Relaxed structures from a DFT study of Si at the Σ13 (320)[001] symmetric tilt grain boundary in fcc Cu

They can include metastable forms and reference structures, such as a clean host or a free molecule. Learned potentials proposed many of the starting structures, and made any amorphous part.

A periodic cell (Cu149Si), relaxed in r2SCAN with the first 24 atoms held:
150
Lattice="5.3635 6.4461 0 -5.3635 6.4461 0 0 0 25.2424" pbc="T T T"
Cu -1.787 2.502 0
Cu 1.788 2.502 0
Cu -3.575 6.273 0
Cu 0 6.273 0
Cu 3.576 6.273 0
Cu 0 8.948 0
Cu -1.787 4.928 1.133
Cu 1.788 4.928 1.133
Cu 0 11.374 1.133
Cu 0 1.008 1.271
Cu -1.787 7.453 1.271
Cu 1.788 7.454 1.271
Cu 0 3.432 1.736
Cu -1.787 9.878 1.736
Cu 1.788 9.878 1.736
Cu 0 3.432 23.506
Cu -1.787 9.878 23.506
Cu 1.788 9.878 23.506
Cu 0 1.008 23.971
Cu -1.787 7.453 23.971
Cu 1.788 7.454 23.971
Cu -1.787 4.928 24.109
Cu 1.788 4.928 24.109
Cu 0 11.374 24.109
Cu 0.001 5.95 2.452
Cu -3.576 5.951 2.45
Cu 3.576 5.951 2.451
Cu -3.576 8.45 2.715
Cu 0.001 8.45 2.716
Cu 3.575 8.45 2.715
Cu -1.788 4.425 3.439
Cu 1.788 4.426 3.44
Cu 0.001 10.872 3.439
Cu 0 0.508 3.814
Cu -1.787 6.954 3.814
Cu 1.789 6.954 3.815
Cu 0 2.958 4.282
Cu -1.788 9.404 4.282
Cu 1.788 9.403 4.288
Cu -3.574 5.438 4.882
Cu 0 5.438 4.885
Cu 3.577 5.438 4.885
Cu -3.575 7.935 5.258
Cu 0 7.933 5.258
Cu 3.576 7.934 5.258
Cu -1.788 3.944 5.858
Cu 1.789 3.945 5.861
Cu 0.002 10.39 5.858
Cu -1.789 6.431 6.307
Cu 1.788 6.43 6.308
Cu 0.002 12.877 6.308
Cu 0 2.472 6.759
Cu -1.787 8.918 6.759
Cu 1.788 8.917 6.77
Cu -3.575 4.927 7.36
Cu -0.002 4.927 7.362
Cu 3.579 4.926 7.363
Cu -3.576 7.423 7.732
Cu 0.002 7.423 7.73
Cu 3.573 7.422 7.73
Cu -1.788 3.458 8.339
Cu 1.788 3.455 8.339
Cu 0.002 9.904 8.339
Cu -1.781 5.913 8.803
Cu 1.788 5.889 8.797
Cu -0.005 12.357 8.804
Cu -0.002 1.988 9.176
Cu -1.785 8.434 9.176
Cu 1.789 8.442 9.2
Cu -3.574 4.439 9.893
Cu -0.022 4.397 9.916
Cu 3.598 4.397 9.917
Cu -3.575 6.916 10.163
Cu 0.004 6.915 10.167
Cu 3.572 6.914 10.168
Cu -1.828 2.963 10.925
Cu 1.787 2.995 10.874
Cu 0.041 9.41 10.925
Cu -1.784 5.414 11.352
Cu 1.788 5.397 11.351
Cu -0.002 11.859 11.353
Cu 0.02 1.497 11.486
Cu -1.807 7.945 11.485
Si 1.787 7.864 11.461
Cu 0.001 3.923 12.621
Cu -3.574 6.582 12.624
Cu 0.004 6.62 12.616
Cu 3.572 6.619 12.616
Cu -1.79 10.37 12.62
Cu 1.789 10.37 12.636
Cu 1.788 7.994 13.703
Cu 0.008 1.499 13.755
Cu -1.794 7.947 13.755
Cu -1.771 5.427 13.89
Cu 1.787 5.432 13.906
Cu -0.015 11.873 13.891
Cu -1.768 3.007 14.375
Cu 1.788 3.007 14.359
Cu -0.017 9.454 14.375
Cu -3.574 6.926 15.076
Cu 0.007 6.936 15.071
Cu 3.569 6.936 15.071
Cu -3.574 4.434 15.327
Cu 0.007 4.439 15.348
Cu 3.57 4.439 15.347
Cu 1.789 8.455 16.038
Cu 0.003 2.009 16.061
Cu -1.789 8.456 16.061
Cu -1.786 5.927 16.438
Cu 1.788 5.933 16.444
Cu -0.001 12.374 16.438
Cu -1.789 3.478 16.905
Cu 1.788 3.479 16.908
Cu 0.002 9.925 16.904
Cu -3.575 7.441 17.506
Cu 0.001 7.443 17.505
Cu 3.576 7.444 17.505
Cu -3.576 4.945 17.881
Cu -0.001 4.946 17.884
Cu 3.576 4.947 17.884
Cu 0 2.488 18.48
Cu -1.787 8.935 18.48
Cu 1.788 8.933 18.471
Cu 0.001 0 18.931
Cu -1.787 6.446 18.932
Cu 1.788 6.447 18.934
Cu -1.788 3.956 19.383
Cu 1.788 3.957 19.384
Cu 0.001 10.403 19.382
Cu -3.575 7.945 19.982
Cu 0.002 7.945 19.982
Cu 3.576 7.944 19.982
Cu -3.575 5.448 20.357
Cu 0 5.448 20.358
Cu 3.577 5.449 20.358
Cu 0.001 2.965 20.959
Cu -1.787 9.411 20.959
Cu 1.789 9.411 20.954
Cu 0 0.515 21.426
Cu -1.788 6.961 21.427
Cu 1.788 6.96 21.428
Cu -1.788 4.432 21.802
Cu 1.788 4.432 21.803
Cu 0.001 10.878 21.802
Cu -3.575 8.453 22.526
Cu 0.001 8.454 22.526
Cu 3.575 8.453 22.525
Cu -3.576 5.954 22.791
Cu 0 5.955 22.791
Cu 3.576 5.955 22.792

A periodic cell (Cu149Si), relaxed in r2SCAN with the first 24 atoms held:
150
Lattice="5.3635 6.4461 0 -5.3635 6.4461 0 0 0 25.2424" pbc="T T T"
Cu -1.787 2.502 0
Cu 1.788 2.502 0
Cu -3.575 6.273 0
Cu 0 6.273 0
Cu 3.576 6.273 0
Cu 0 8.948 0
Cu -1.787 4.928 1.133
Cu 1.788 4.928 1.133
Cu 0 11.374 1.133
Cu 0 1.008 1.271
Cu -1.787 7.453 1.271
Cu 1.788 7.454 1.271
Cu 0 3.432 1.736
Cu -1.787 9.878 1.736
Cu 1.788 9.878 1.736
Cu 0 3.432 23.506
Cu -1.787 9.878 23.506
Cu 1.788 9.878 23.506
Cu 0 1.008 23.971
Cu -1.787 7.453 23.971
Cu 1.788 7.454 23.971
Cu -1.787 4.928 24.109
Cu 1.788 4.928 24.109
Cu 0 11.374 24.109
Cu -3.576 5.952 2.451
Cu 0.001 5.952 2.451
Cu 3.576 5.952 2.451
Cu -3.575 8.451 2.716
Cu 0 8.452 2.717
Cu 3.576 8.45 2.715
Cu -1.787 4.427 3.44
Cu 1.789 4.428 3.44
Cu 0.001 10.874 3.438
Cu 0.001 0.511 3.815
Cu -1.787 6.957 3.815
Cu 1.788 6.956 3.814
Cu 0 2.96 4.283
Cu -1.787 9.407 4.284
Cu 1.789 9.407 4.283
Cu -3.574 5.443 4.883
Cu 0.002 5.442 4.885
Cu 3.578 5.443 4.884
Cu -3.574 7.94 5.259
Cu 0.001 7.937 5.26
Cu 3.575 7.939 5.259
Cu -1.787 3.95 5.86
Cu 1.789 3.95 5.861
Cu 0.002 10.396 5.856
Cu -1.787 6.437 6.309
Cu 1.789 6.437 6.309
Cu 0.002 12.884 6.309
Cu 0.001 2.479 6.761
Cu -1.785 8.925 6.761
Cu 1.786 8.925 6.76
Cu -3.576 4.936 7.357
Cu 0.001 4.937 7.362
Cu 3.579 4.935 7.358
Cu -3.573 7.432 7.733
Cu 0 7.43 7.739
Cu 3.575 7.433 7.733
Cu -1.788 3.466 8.338
Cu 1.792 3.465 8.339
Cu 0.002 9.916 8.337
Cu -1.788 5.916 8.803
Cu 1.792 5.915 8.802
Cu 0.002 12.366 8.802
Cu 0.001 1.992 9.177
Cu -1.784 8.446 9.181
Cu 1.788 8.447 9.18
Cu -3.566 4.436 9.905
Cu 0.001 4.393 9.896
Cu 3.57 4.434 9.908
Cu -3.571 6.929 10.17
Cu 0.002 6.903 10.17
Cu 3.574 6.928 10.17
Cu -1.812 2.987 10.897
Cu 1.814 2.987 10.9
Cu 0.003 9.472 10.867
Cu 0.003 11.885 11.348
Cu -1.775 5.42 11.357
Cu 1.778 5.418 11.358
Cu 0 1.523 11.486
Cu -1.753 7.937 11.488
Cu 1.757 7.936 11.488
Cu -0.001 3.933 12.622
Cu -3.583 6.625 12.622
Si 0.002 6.57 12.621
Cu 3.587 6.62 12.622
Cu -1.779 10.383 12.622
Cu 1.783 10.383 12.622
Cu -0.001 1.524 13.756
Cu -1.752 7.938 13.755
Cu 1.757 7.936 13.755
Cu -1.776 5.42 13.886
Cu 1.777 5.418 13.887
Cu 0.002 11.886 13.896
Cu -1.813 2.988 14.347
Cu 1.814 2.987 14.345
Cu 0.004 9.472 14.378
Cu -3.571 6.93 15.073
Cu 0.002 6.902 15.072
Cu 3.574 6.928 15.073
Cu -3.567 4.436 15.338
Cu 0 4.393 15.348
Cu 3.57 4.435 15.337
Cu 0.001 1.991 16.067
Cu -1.784 8.446 16.062
Cu 1.788 8.446 16.063
Cu -1.789 5.915 16.441
Cu 1.791 5.915 16.441
Cu 0.001 12.365 16.441
Cu -1.789 3.465 16.906
Cu 1.791 3.465 16.904
Cu 0.002 9.916 16.906
Cu -3.574 7.432 17.51
Cu 0.001 7.43 17.504
Cu 3.575 7.431 17.51
Cu -3.577 4.936 17.886
Cu 0 4.936 17.881
Cu 3.578 4.935 17.885
Cu 0.001 2.479 18.482
Cu -1.784 8.925 18.482
Cu 1.787 8.925 18.482
Cu -1.787 6.438 18.934
Cu 1.789 6.437 18.933
Cu 0 12.884 18.934
Cu -1.787 3.95 19.383
Cu 1.788 3.951 19.382
Cu 0 10.396 19.387
Cu -3.574 7.94 19.984
Cu 0.001 7.937 19.983
Cu 3.576 7.94 19.984
Cu -3.575 5.443 20.359
Cu 0 5.443 20.357
Cu 3.577 5.443 20.359
Cu 0.001 2.961 20.959
Cu -1.787 9.407 20.959
Cu 1.789 9.407 20.959
Cu 0.001 0.511 21.428
Cu -1.787 6.957 21.428
Cu 1.788 6.956 21.427
Cu -1.787 4.429 21.802
Cu 1.788 4.429 21.802
Cu 0.001 10.875 21.804
Cu -3.575 8.451 22.527
Cu 0.001 8.452 22.525
Cu 3.576 8.451 22.526
Cu -3.576 5.953 22.792
Cu 0.001 5.952 22.792
Cu 3.576 5.953 22.791

A periodic cell (Cu150Si), relaxed in r2SCAN with the first 24 atoms held:
151
Lattice="5.3635 6.4461 0 -5.3635 6.4461 0 0 0 25.2424" pbc="T T T"
Cu -1.787 2.502 0
Cu 1.788 2.502 0
Cu -3.575 6.273 0
Cu 0 6.273 0
Cu 3.576 6.273 0
Cu 0 8.948 0
Cu -1.787 4.928 1.133
Cu 1.788 4.928 1.133
Cu 0 11.374 1.133
Cu 0 1.008 1.271
Cu -1.787 7.453 1.271
Cu 1.788 7.454 1.271
Cu 0 3.432 1.736
Cu -1.787 9.878 1.736
Cu 1.788 9.878 1.736
Cu 0 3.432 23.506
Cu -1.787 9.878 23.506
Cu 1.788 9.878 23.506
Cu 0 1.008 23.971
Cu -1.787 7.453 23.971
Cu 1.788 7.454 23.971
Cu -1.787 4.928 24.109
Cu 1.788 4.928 24.109
Cu 0 11.374 24.109
Cu -0.002 5.949 2.44
Cu 3.578 5.95 2.44
Cu -3.575 5.952 2.44
Cu -3.575 8.446 2.704
Cu 0.001 8.444 2.702
Cu 3.574 8.445 2.702
Cu -1.794 4.42 3.424
Cu 1.788 4.42 3.415
Cu 0.007 10.866 3.423
Cu 0.001 0.501 3.8
Cu -1.787 6.948 3.8
Cu 1.788 6.94 3.797
Cu -0.007 2.949 4.254
Cu -1.781 9.395 4.254
Cu 1.788 9.391 4.261
Cu -3.576 5.435 4.861
Cu -0.007 5.426 4.856
Cu 3.585 5.425 4.855
Cu -3.575 7.927 5.238
Cu 0.008 7.916 5.233
Cu 3.568 7.917 5.233
Cu -1.803 3.932 5.825
Cu 1.789 3.933 5.791
Cu 0.015 10.379 5.825
Cu -1.789 6.423 6.286
Cu 1.789 6.399 6.278
Cu 0 12.869 6.284
Cu -0.023 2.455 6.708
Cu -1.765 8.901 6.708
Cu 1.788 8.895 6.735
Cu -3.575 4.927 7.327
Cu -0.018 4.911 7.309
Cu 3.595 4.912 7.309
Cu -3.576 7.418 7.709
Cu 0.022 7.389 7.704
Cu 3.554 7.389 7.704
Cu 1.788 3.444 8.169
Cu -1.816 3.439 8.29
Cu 0.03 9.886 8.288
Cu -1.792 5.896 8.774
Cu 1.789 5.854 8.78
Cu 0.005 12.344 8.773
Cu -0.042 1.956 9.108
Cu -1.743 8.403 9.108
Cu 1.788 8.397 9.167
Cu -0.049 4.399 9.82
Cu 3.627 4.4 9.818
Cu -3.576 4.404 9.868
Cu -3.575 6.873 10.139
Cu 0.007 6.866 10.155
Cu 3.57 6.87 10.153
Cu 1.791 2.978 10.477
Cu -1.825 2.947 10.83
Cu 0.037 9.393 10.829
Cu 1.789 5.33 11.33
Cu -1.783 5.367 11.333
Cu -0.005 11.813 11.333
Cu -0.019 1.466 11.447
Cu -1.769 7.909 11.447
Cu 1.788 7.867 11.485
Si 1.787 2.433 12.62
Cu -0.104 3.91 12.626
Cu -3.576 6.462 12.622
Cu 0 6.542 12.622
Cu 3.577 6.542 12.621
Cu 1.786 10.3 12.622
Cu -1.684 10.355 12.622
Cu -0.019 1.465 13.794
Cu -1.769 7.911 13.794
Cu 1.788 7.869 13.758
Cu 1.789 5.332 13.916
Cu -1.784 5.368 13.911
Cu -0.005 11.814 13.911
Cu -1.824 2.948 14.415
Cu 0.038 9.393 14.414
Cu 1.788 2.979 14.763
Cu -3.576 6.874 15.105
Cu 0.006 6.869 15.089
Cu 3.571 6.868 15.089
Cu -3.576 4.405 15.376
Cu -0.05 4.401 15.424
Cu 3.626 4.4 15.425
Cu -0.043 1.957 16.134
Cu -1.745 8.403 16.133
Cu 1.789 8.396 16.076
Cu -1.792 5.898 16.471
Cu 1.789 5.856 16.463
Cu 0.005 12.344 16.471
Cu -1.817 3.44 16.954
Cu 0.029 9.886 16.954
Cu 1.788 3.445 17.072
Cu -3.575 7.419 17.534
Cu 0.021 7.39 17.539
Cu 3.554 7.39 17.538
Cu -3.576 4.928 17.917
Cu -0.019 4.912 17.934
Cu 3.595 4.912 17.934
Cu -0.023 2.455 18.534
Cu -1.765 8.902 18.533
Cu 1.788 8.895 18.508
Cu -1.789 6.424 18.958
Cu 1.788 6.4 18.964
Cu 0.001 12.869 18.958
Cu -1.803 3.934 19.417
Cu 0.015 10.379 19.418
Cu 1.788 3.934 19.451
Cu -3.575 7.928 20.005
Cu 0.009 7.917 20.009
Cu 3.569 7.917 20.01
Cu -3.576 5.436 20.382
Cu -0.008 5.427 20.387
Cu 3.584 5.426 20.386
Cu -0.006 2.95 20.988
Cu -1.781 9.395 20.988
Cu 1.788 9.391 20.981
Cu 0.001 0.503 21.442
Cu -1.788 6.949 21.443
Cu 1.789 6.941 21.445
Cu -1.795 4.421 21.819
Cu 1.789 4.42 21.827
Cu 0.006 10.867 21.818
Cu -3.575 8.446 22.538
Cu 0.001 8.445 22.54
Cu 3.574 8.446 22.541
Cu 3.578 5.95 22.802
Cu -3.576 5.952 22.803
Cu -0.002 5.95 22.803

A periodic cell (Cu149Si), relaxed in r2SCAN with the first 24 atoms held:
150
Lattice="5.3635 6.4461 0 -5.3635 6.4461 0 0 0 25.2424" pbc="T T T"
Cu -1.787 2.502 0
Cu 1.788 2.502 0
Cu -3.575 6.273 0
Cu 0 6.273 0
Cu 3.576 6.273 0
Cu 0 8.948 0
Cu -1.787 4.928 1.133
Cu 1.788 4.928 1.133
Cu 0 11.374 1.133
Cu 0 1.008 1.271
Cu -1.787 7.453 1.271
Cu 1.788 7.454 1.271
Cu 0 3.432 1.736
Cu -1.787 9.878 1.736
Cu 1.788 9.878 1.736
Cu 0 3.432 23.506
Cu -1.787 9.878 23.506
Cu 1.788 9.878 23.506
Cu 0 1.008 23.971
Cu -1.787 7.453 23.971
Cu 1.788 7.454 23.971
Cu -1.787 4.928 24.109
Cu 1.788 4.928 24.109
Cu 0 11.374 24.109
Cu -3.575 5.952 2.451
Cu 0.001 5.953 2.451
Cu 3.576 5.953 2.451
Cu -3.575 8.453 2.716
Cu 0 8.451 2.717
Cu 3.575 8.452 2.716
Cu -1.788 4.429 3.44
Cu 1.788 4.43 3.44
Cu 0.001 10.875 3.438
Cu 0.001 0.511 3.814
Cu -1.788 6.958 3.816
Cu 1.788 6.958 3.816
Cu 0 2.962 4.282
Cu -1.787 9.408 4.283
Cu 1.786 9.408 4.283
Cu -3.575 5.443 4.884
Cu 0 5.444 4.883
Cu 3.577 5.443 4.885
Cu -3.577 7.939 5.258
Cu 0 7.937 5.265
Cu 3.577 7.939 5.258
Cu -1.788 3.948 5.858
Cu 1.789 3.948 5.859
Cu 0.001 10.4 5.857
Cu -1.787 6.439 6.311
Cu 1.788 6.438 6.31
Cu 0 12.883 6.308
Cu -0.001 2.473 6.762
Cu -1.786 8.926 6.761
Cu 1.787 8.927 6.76
Cu 0 4.92 7.346
Cu -3.562 4.945 7.364
Cu 3.564 4.944 7.365
Cu -3.575 7.435 7.736
Cu 0 7.425 7.747
Cu 3.574 7.434 7.736
Cu -1.792 3.471 8.342
Cu 1.791 3.47 8.344
Cu 0.001 9.935 8.323
Cu -1.772 5.928 8.827
Cu 1.772 5.927 8.827
Cu 0.001 12.37 8.795
Cu -0.001 2.017 9.185
Cu -1.778 8.447 9.176
Cu 1.779 8.446 9.176
Cu -3.579 4.428 9.902
Cu 0 4.44 9.926
Cu 3.579 4.427 9.903
Cu -3.6 6.927 10.169
Si -0.001 6.925 10.172
Cu 3.599 6.925 10.169
Cu -1.801 2.99 10.886
Cu 1.8 2.991 10.887
Cu 0 9.447 10.888
Cu -1.8 5.408 11.361
Cu 1.799 5.408 11.361
Cu 0.001 11.867 11.353
Cu -0.001 1.516 11.498
Cu -1.776 7.92 11.472
Cu 1.775 7.92 11.473
Cu -0.001 3.905 12.641
Cu -3.58 6.605 12.623
Cu 0 6.59 12.608
Cu 3.58 6.604 12.623
Cu -1.787 10.366 12.62
Cu 1.788 10.366 12.621
Cu -1.794 7.949 13.747
Cu 1.796 7.947 13.748
Cu 0 1.494 13.764
Cu -1.791 5.423 13.895
Cu 1.79 5.423 13.894
Cu 0.001 11.864 13.896
Cu -1.787 2.998 14.364
Cu 1.788 2.998 14.363
Cu 0.001 9.439 14.353
Cu -3.575 6.922 15.077
Cu 0 6.922 15.061
Cu 3.576 6.921 15.077
Cu -3.577 4.424 15.34
Cu 0 4.427 15.34
Cu 3.577 4.424 15.339
Cu 0.001 2.002 16.067
Cu -1.785 8.446 16.058
Cu 1.786 8.445 16.058
Cu -1.786 5.92 16.438
Cu 1.786 5.92 16.438
Cu 0.001 12.366 16.439
Cu -1.789 3.47 16.905
Cu 1.789 3.471 16.905
Cu 0 9.916 16.903
Cu -3.573 7.435 17.508
Cu 0 7.432 17.502
Cu 3.575 7.434 17.507
Cu -3.576 4.938 17.883
Cu 0 4.937 17.883
Cu 3.576 4.939 17.882
Cu 0.001 2.481 18.483
Cu -1.786 8.927 18.478
Cu 1.787 8.926 18.478
Cu -1.787 6.438 18.933
Cu 1.788 6.438 18.932
Cu 0.001 12.886 18.932
Cu -1.788 3.95 19.383
Cu 1.789 3.95 19.383
Cu 0 10.397 19.383
Cu -3.574 7.94 19.983
Cu 0.001 7.939 19.979
Cu 3.576 7.939 19.982
Cu -3.576 5.443 20.358
Cu 0.001 5.443 20.358
Cu 3.577 5.444 20.358
Cu 0.001 2.961 20.96
Cu -1.787 9.407 20.959
Cu 1.788 9.407 20.959
Cu 0 0.511 21.426
Cu -1.787 6.958 21.427
Cu 1.787 6.957 21.426
Cu -1.788 4.43 21.802
Cu 1.788 4.429 21.802
Cu 0 10.875 21.803
Cu -3.575 8.451 22.527
Cu 0 8.451 22.525
Cu 3.575 8.451 22.525
Cu -3.576 5.953 22.791
Cu 0 5.953 22.792
Cu 3.575 5.954 22.791

A periodic cell (Cu149Si), relaxed in r2SCAN with the first 24 atoms held:
150
Lattice="5.3635 6.4461 0 -5.3635 6.4461 0 0 0 25.2424" pbc="T T T"
Cu -1.787 2.502 0
Cu 1.788 2.502 0
Cu -3.575 6.273 0
Cu 0 6.273 0
Cu 3.576 6.273 0
Cu 0 8.948 0
Cu -1.787 4.928 1.133
Cu 1.788 4.928 1.133
Cu 0 11.374 1.133
Cu 0 1.008 1.271
Cu -1.787 7.453 1.271
Cu 1.788 7.454 1.271
Cu 0 3.432 1.736
Cu -1.787 9.878 1.736
Cu 1.788 9.878 1.736
Cu 0 3.432 23.506
Cu -1.787 9.878 23.506
Cu 1.788 9.878 23.506
Cu 0 1.008 23.971
Cu -1.787 7.453 23.971
Cu 1.788 7.454 23.971
Cu -1.787 4.928 24.109
Cu 1.788 4.928 24.109
Cu 0 11.374 24.109
Cu -3.576 5.952 2.451
Cu 0 5.954 2.451
Cu 3.576 5.952 2.451
Cu -3.576 8.451 2.714
Cu 0.001 8.452 2.714
Cu 3.576 8.452 2.715
Cu -1.787 4.43 3.439
Cu 1.786 4.43 3.439
Cu 0.001 10.873 3.438
Cu 0 0.51 3.814
Cu -1.79 6.958 3.814
Cu 1.79 6.959 3.814
Cu 0 2.961 4.282
Cu -1.791 9.408 4.281
Cu 1.79 9.408 4.282
Cu -3.575 5.442 4.883
Cu 0 5.446 4.883
Cu 3.577 5.441 4.882
Cu -3.579 7.939 5.26
Cu -0.001 7.942 5.253
Cu 3.579 7.939 5.26
Cu -1.784 3.951 5.857
Cu 1.785 3.951 5.857
Cu 0.001 10.396 5.858
Cu -1.791 6.438 6.305
Cu 1.791 6.437 6.306
Cu 0.001 12.88 6.311
Cu 0 2.478 6.763
Cu -1.789 8.928 6.756
Cu 1.789 8.927 6.756
Cu -3.573 4.936 7.36
Cu 0 4.935 7.357
Cu 3.574 4.936 7.36
Cu -3.576 7.433 7.736
Cu -0.001 7.423 7.719
Cu 3.575 7.431 7.737
Cu -1.784 3.468 8.341
Cu 1.784 3.468 8.34
Cu 0.001 9.924 8.336
Cu -1.788 5.915 8.803
Cu 1.788 5.915 8.803
Cu 0.001 12.386 8.808
Cu 0.001 2.004 9.187
Cu -1.792 8.446 9.165
Cu 1.792 8.445 9.165
Cu -3.569 4.417 9.912
Cu 0 4.437 9.906
Cu 3.571 4.418 9.911
Cu -3.55 6.934 10.177
Cu 0 6.927 10.164
Cu 3.55 6.933 10.178
Si 0 9.484 10.828
Cu -1.761 2.998 10.908
Cu 1.761 3 10.907
Cu -1.79 5.439 11.35
Cu 1.789 5.439 11.349
Cu 0 11.849 11.359
Cu 0 1.465 11.483
Cu -1.731 8.014 11.493
Cu 1.729 8.013 11.492
Cu -0.001 3.925 12.627
Cu -3.561 6.624 12.617
Cu -0.001 6.568 12.636
Cu 3.562 6.626 12.617
Cu -1.758 10.374 12.63
Cu 1.757 10.372 12.631
Cu 0.002 1.515 13.751
Cu -1.782 7.924 13.768
Cu 1.782 7.925 13.768
Cu -1.803 5.41 13.893
Cu 1.803 5.411 13.893
Cu 0.001 11.888 13.906
Cu -1.804 2.992 14.344
Cu 1.806 2.993 14.345
Cu 0 9.436 14.394
Cu -3.582 6.921 15.078
Cu 0 6.906 15.084
Cu 3.583 6.922 15.078
Cu -3.58 4.424 15.345
Cu 0 4.412 15.328
Cu 3.581 4.425 15.345
Cu 0.001 1.998 16.059
Cu -1.786 8.443 16.067
Cu 1.787 8.444 16.067
Cu -1.79 5.914 16.439
Cu 1.791 5.915 16.44
Cu 0 12.361 16.452
Cu -1.787 3.465 16.902
Cu 1.787 3.466 16.902
Cu -0.001 9.914 16.919
Cu -3.576 7.431 17.509
Cu -0.001 7.43 17.511
Cu 3.577 7.432 17.508
Cu -3.573 4.933 17.887
Cu 0 4.935 17.878
Cu 3.572 4.934 17.888
Cu 0.001 2.477 18.479
Cu -1.789 8.923 18.485
Cu 1.789 8.924 18.484
Cu -1.788 6.436 18.934
Cu 1.788 6.436 18.934
Cu 0 12.883 18.938
Cu -1.785 3.947 19.383
Cu 1.785 3.948 19.384
Cu 0 10.394 19.389
Cu -3.575 7.937 19.985
Cu 0 7.937 19.986
Cu 3.576 7.937 19.983
Cu -3.574 5.441 20.359
Cu 0 5.441 20.357
Cu 3.574 5.442 20.36
Cu 0.001 2.958 20.96
Cu -1.788 9.406 20.961
Cu 1.788 9.405 20.961
Cu 0 0.51 21.429
Cu -1.788 6.956 21.428
Cu 1.788 6.956 21.428
Cu -1.786 4.427 21.802
Cu 1.786 4.428 21.803
Cu 0 10.874 21.805
Cu -3.575 8.45 22.528
Cu 0 8.451 22.526
Cu 3.576 8.45 22.527
Cu -3.576 5.952 22.792
Cu 0 5.952 22.791
Cu 3.576 5.952 22.792

A periodic cell (Cu149Si), relaxed in r2SCAN with the first 24 atoms held:
150
Lattice="5.3635 6.4461 0 -5.3635 6.4461 0 0 0 25.2424" pbc="T T T"
Cu -1.787 2.502 0
Cu 1.788 2.502 0
Cu -3.575 6.273 0
Cu 0 6.273 0
Cu 3.576 6.273 0
Cu 0 8.948 0
Cu -1.787 4.928 1.133
Cu 1.788 4.928 1.133
Cu 0 11.374 1.133
Cu 0 1.008 1.271
Cu -1.787 7.453 1.271
Cu 1.788 7.454 1.271
Cu 0 3.432 1.736
Cu -1.787 9.878 1.736
Cu 1.788 9.878 1.736
Cu 0 3.432 23.506
Cu -1.787 9.878 23.506
Cu 1.788 9.878 23.506
Cu 0 1.008 23.971
Cu -1.787 7.453 23.971
Cu 1.788 7.454 23.971
Cu -1.787 4.928 24.109
Cu 1.788 4.928 24.109
Cu 0 11.374 24.109
Cu -3.576 5.952 2.451
Cu 0 5.954 2.451
Cu 3.577 5.952 2.452
Cu -3.576 8.452 2.716
Cu 0 8.452 2.716
Cu 3.576 8.452 2.717
Cu -1.788 4.43 3.44
Cu 1.789 4.429 3.439
Cu 0.001 10.875 3.44
Cu 0.001 0.51 3.817
Cu -1.789 6.958 3.814
Cu 1.789 6.958 3.815
Cu 0 2.962 4.282
Cu -1.788 9.408 4.283
Cu 1.788 9.409 4.284
Cu -3.575 5.444 4.887
Cu 0.002 5.443 4.882
Cu 3.577 5.444 4.887
Cu -3.577 7.94 5.259
Cu 0 7.941 5.257
Cu 3.577 7.939 5.26
Cu -1.788 3.95 5.86
Cu 1.79 3.95 5.859
Cu 0 10.398 5.859
Cu -1.786 6.44 6.306
Cu 1.787 6.439 6.307
Cu 0 12.883 6.319
Cu 0 2.481 6.761
Cu -1.788 8.926 6.76
Cu 1.789 8.925 6.761
Cu -3.574 4.939 7.367
Cu 0 4.934 7.353
Cu 3.576 4.939 7.367
Cu -3.574 7.435 7.735
Cu -0.001 7.43 7.734
Cu 3.574 7.434 7.736
Cu -1.796 3.474 8.344
Cu 1.797 3.475 8.342
Cu 0 9.905 8.328
Cu -1.782 5.92 8.802
Cu 1.783 5.921 8.803
Cu 0 12.357 8.817
Cu 0.001 2.013 9.174
Cu -1.789 8.453 9.183
Cu 1.789 8.453 9.183
Cu -3.577 4.43 9.938
Cu 0.001 4.431 9.887
Cu 3.577 4.43 9.937
Cu -3.566 6.919 10.16
Cu 0 6.946 10.17
Cu 3.568 6.919 10.161
Cu -1.769 2.995 10.89
Cu 1.77 2.995 10.889
Cu -0.001 9.469 10.922
Cu -1.746 5.425 11.351
Cu 1.747 5.426 11.352
Si 0 11.859 11.358
Cu 0 1.464 11.479
Cu -1.798 7.957 11.488
Cu 1.797 7.957 11.487
Cu 0.001 3.915 12.626
Cu -3.577 6.568 12.606
Cu 0 6.634 12.628
Cu 3.577 6.57 12.607
Cu -1.805 10.367 12.63
Cu 1.805 10.366 12.631
Cu 0.002 1.511 13.753
Cu -1.803 7.941 13.755
Cu 1.802 7.942 13.754
Cu -1.778 5.421 13.896
Cu 1.778 5.422 13.896
Cu 0 11.854 13.874
Cu -1.785 2.999 14.359
Cu 1.788 3 14.359
Cu 0 9.421 14.372
Cu -3.578 6.915 15.068
Cu 0 6.921 15.077
Cu 3.579 6.915 15.068
Cu -3.576 4.421 15.333
Cu 0.001 4.422 15.348
Cu 3.577 4.421 15.333
Cu 0.001 1.994 16.061
Cu -1.791 8.442 16.063
Cu 1.791 8.442 16.062
Cu -1.787 5.917 16.441
Cu 1.788 5.918 16.442
Cu 0 12.358 16.429
Cu -1.787 3.466 16.905
Cu 1.788 3.466 16.905
Cu 0 9.912 16.906
Cu -3.577 7.429 17.506
Cu 0.001 7.432 17.509
Cu 3.578 7.429 17.506
Cu -3.576 4.934 17.879
Cu 0 4.936 17.886
Cu 3.576 4.934 17.88
Cu 0 2.479 18.48
Cu -1.788 8.924 18.481
Cu 1.789 8.924 18.48
Cu -1.788 6.437 18.933
Cu 1.789 6.438 18.934
Cu 0 12.881 18.93
Cu -1.788 3.949 19.383
Cu 1.789 3.949 19.384
Cu 0 10.394 19.384
Cu -3.575 7.938 19.981
Cu 0.001 7.937 19.984
Cu 3.577 7.938 19.981
Cu -3.576 5.441 20.356
Cu 0.001 5.442 20.359
Cu 3.576 5.442 20.357
Cu 0.001 2.96 20.959
Cu -1.787 9.405 20.959
Cu 1.789 9.405 20.959
Cu 0.001 0.51 21.425
Cu -1.788 6.956 21.427
Cu 1.789 6.956 21.428
Cu -1.787 4.428 21.802
Cu 1.788 4.428 21.803
Cu 0.001 10.874 21.803
Cu -3.576 8.45 22.526
Cu 0 8.45 22.527
Cu 3.576 8.45 22.526
Cu -3.576 5.951 22.79
Cu 0 5.953 22.792
Cu 3.576 5.952 22.791
